Relaxed structures: P4/mmm TiAl(101) on P63/mmc Ru(10-11)

2 cells of TiAl(101) on 2 of Ru(10-11), with [010] along [1-210]; the film is strained by −1.4% and −3.8% in the plane and +1.3% along its normal. The learned potential PET-MAD placed the film on the substrate, for up to three pairs of terminations. DFT then relaxed up to 6 Å on each side of the interface, with the rest of the substrate held and the rest of the film rigid, and the same atoms of each slab alone.

The interface (10 Al, 24 Ru and 10 Ti atoms), relaxed in r2SCAN+rVV10:
44
Lattice="2.6992 0 0 0 9.7305 0 0 0 35.84" pbc="T T F"
Ru 2.698 4.692 7.015
Ru 1.348 9.557 7.015
Ru 1.349 2.472 7.3
Ru 0 7.337 7.3
Ru 2.697 0.918 8.971
Ru 1.348 5.783 8.971
Ru 2.699 3.544 9.275
Ru 1.349 8.409 9.275
Ru 1.349 2.057 11.025
Ru 2.699 6.922 11.025
Ru 1.349 4.677 11.362
Ru 2.699 9.542 11.362
Ru 2.699 3.186 13.069
Ru 1.349 8.052 13.069
Ru 1.348 0.939 13.386
Ru 0.001 5.804 13.386
Ru 1.367 4.345 15.099
Ru 2.681 9.21 15.099
Ru 0.012 2.065 15.476
Ru 1.337 6.93 15.476
Ru 1.328 0.57 17.194
Ru 0.021 5.435 17.194
Ru 1.392 3.183 17.445
Ru 2.656 8.048 17.445
Ti 2.145 1.816 19.363
Ti 1.905 6.681 19.364
Al 0.571 4.298 19.489
Al 0.78 9.163 19.489
Ti 2.03 0.261 21.79
Al 0.696 2.694 21.765
Ti 2.021 5.126 21.791
Al 0.655 7.559 21.765
Al 0.676 1.111 24.116
Ti 2.025 3.544 24.116
Al 0.676 5.976 24.116
Ti 2.025 8.409 24.116
Ti 2.025 1.966 26.428
Ti 2.025 6.831 26.428
Al 0.676 4.398 26.453
Al 0.676 9.263 26.453
Ti 2.023 0.388 28.739
Ti 2.023 5.254 28.739
Al 0.674 2.835 28.871
Al 0.674 7.701 28.871

The strained slab of P4/mmm TiAl(101) alone (10 Al and 10 Ti atoms), relaxed in r2SCAN+rVV10:
20
Lattice="2.6992 0 0 0 9.7305 0 0 0 23.04" pbc="T T F"
Al 0.675 4.277 6.756
Al 0.675 9.142 6.757
Ti 2.025 1.859 6.915
Ti 2.025 6.724 6.915
Ti 2.025 0.274 9.19
Al 0.675 2.716 9.186
Ti 2.025 5.139 9.19
Al 0.675 7.581 9.186
Al 0.675 1.139 11.519
Ti 2.025 3.571 11.519
Al 0.675 6.004 11.519
Ti 2.025 8.436 11.519
Ti 2.024 1.993 13.832
Ti 2.024 6.858 13.832
Al 0.676 4.425 13.856
Al 0.676 9.29 13.856
Ti 2.022 0.416 16.142
Ti 2.022 5.281 16.142
Al 0.673 2.863 16.275
Al 0.673 7.728 16.275
